Relaxed structures: Pm-3m NiAl(110) on P21/c HfO2(10-1)

3 cells of NiAl(110) on 1 of HfO2(10-1), with [1-11] along [010]; the film is strained by +4.5% and −4.2% in the plane and +0.5% along its normal. The learned potential PET-MAD placed the film on the substrate, for up to three pairs of terminations. DFT then relaxed up to 6 Å on each side of the interface, with the rest of the substrate held and the rest of the film rigid, and the same atoms of each slab alone.

The strained slab of Pm-3m NiAl(110) alone (18 Al and 18 Ni atoms), relaxed in r2SCAN+rVV10:
36
Lattice="5.1704 0 0 0 6.7011 0 0 0 24" pbc="T T F"
Al 4.45 0.017 6.83
Al 2.727 2.251 6.83
Al 1.004 4.485 6.83
Ni 1.865 0.017 7.034
Ni 0.142 2.251 7.034
Ni 3.589 4.485 7.034
Ni 3.589 1.134 8.95
Ni 1.865 3.368 8.95
Ni 0.142 5.602 8.95
Al 1.004 1.134 8.951
Al 4.451 3.368 8.951
Al 2.727 5.601 8.951
Ni 1.866 0.017 10.967
Al 4.451 0.017 10.98
Ni 0.142 2.251 10.967
Al 2.727 2.251 10.98
Al 1.004 4.485 10.98
Ni 3.589 4.485 10.967
Al 1.004 1.134 13.007
Ni 3.589 1.134 13.017
Ni 1.865 3.368 13.017
Al 4.451 3.367 13.007
Ni 0.142 5.601 13.017
Al 2.727 5.601 13.007
Ni 1.865 0.017 14.998
Al 4.451 0.017 15.045
Ni 0.142 2.251 14.998
Al 2.727 2.25 15.045
Al 1.004 4.484 15.045
Ni 3.589 4.485 14.998
Ni 3.591 1.133 16.98
Ni 1.867 3.367 16.98
Ni 0.144 5.6 16.98
Al 1.005 1.132 17.116
Al 4.452 3.365 17.116
Al 2.728 5.599 17.116
